Relaxed crystal structures

CsAuF4 (Immm), relaxed in HSE06:
{"group": "Immm", "cell": {"a": 5.719, "b": 6.819, "c": 12.606}, "sites": [["Cs", "4i", 0, 0, 0.2184], ["Au", "2b", 0, 0.5, 0.5], ["Au", "2d", 0.5, 0, 0.5], ["F", "4g", 0, 0.2187, 0], ["F", "4j", 0.5, 0, 0.3475], ["F", "8l", 0, 0.3049, 0.3902]]}

CsBF4 (P63mc), relaxed in HSE06:
{"group": "P6_3mc", "cell": {"a": 5.437, "c": 9.317}, "sites": [["Cs", "2b", "1/3", "2/3", 0.25], ["B", "2a", 0, 0, -0.0018], ["F", "2a", 0, 0, 0.1489], ["F", "6c", 0.1403, -0.1403, 0.9495]]}

CsB2F7 (C2), relaxed in HSE06:
{"group": "C2", "cell": {"a": 10.753, "b": 5.513, "c": 7.737, "beta": 120.29}, "sites": [["Cs", "2a", 0, 0, 0], ["B", "4c", 0.9076, 0.5429, 0.2902], ["F", "2b", 0, 0.6587, 0.5], ["F", "4c", 0.0032, 0.4739, 0.2322], ["F", "4c", 0.8213, 0.7302, 0.1773], ["F", "4c", 0.8341, 0.357, 0.3118]]}

CsBe2F5 (P321), relaxed in HSE06:
{"group": "P321", "cell": {"a": 4.801, "c": 6.744}, "sites": [["Cs", "1b", 0, 0, 0.5], ["Be", "2d", "1/3", "2/3", 0.0848], ["F", "2d", "1/3", "2/3", 0.3067], ["F", "3e", 0.4025, 0, 0]]}

CsSiF5 (Imm2), relaxed in HSE06:
{"group": "Imm2", "cell": {"a": 6.252, "b": 5.556, "c": 10.427}, "sites": [["Cs", "2a", 0, 0, 0.554], ["Si", "2a", 0, 0, 0.1095], ["F", "2a", 0, 0, 0.2648], ["F", "4c", 0.2666, 0, 0.1092], ["F", "4d", 0, 0.2524, 1.033]]}
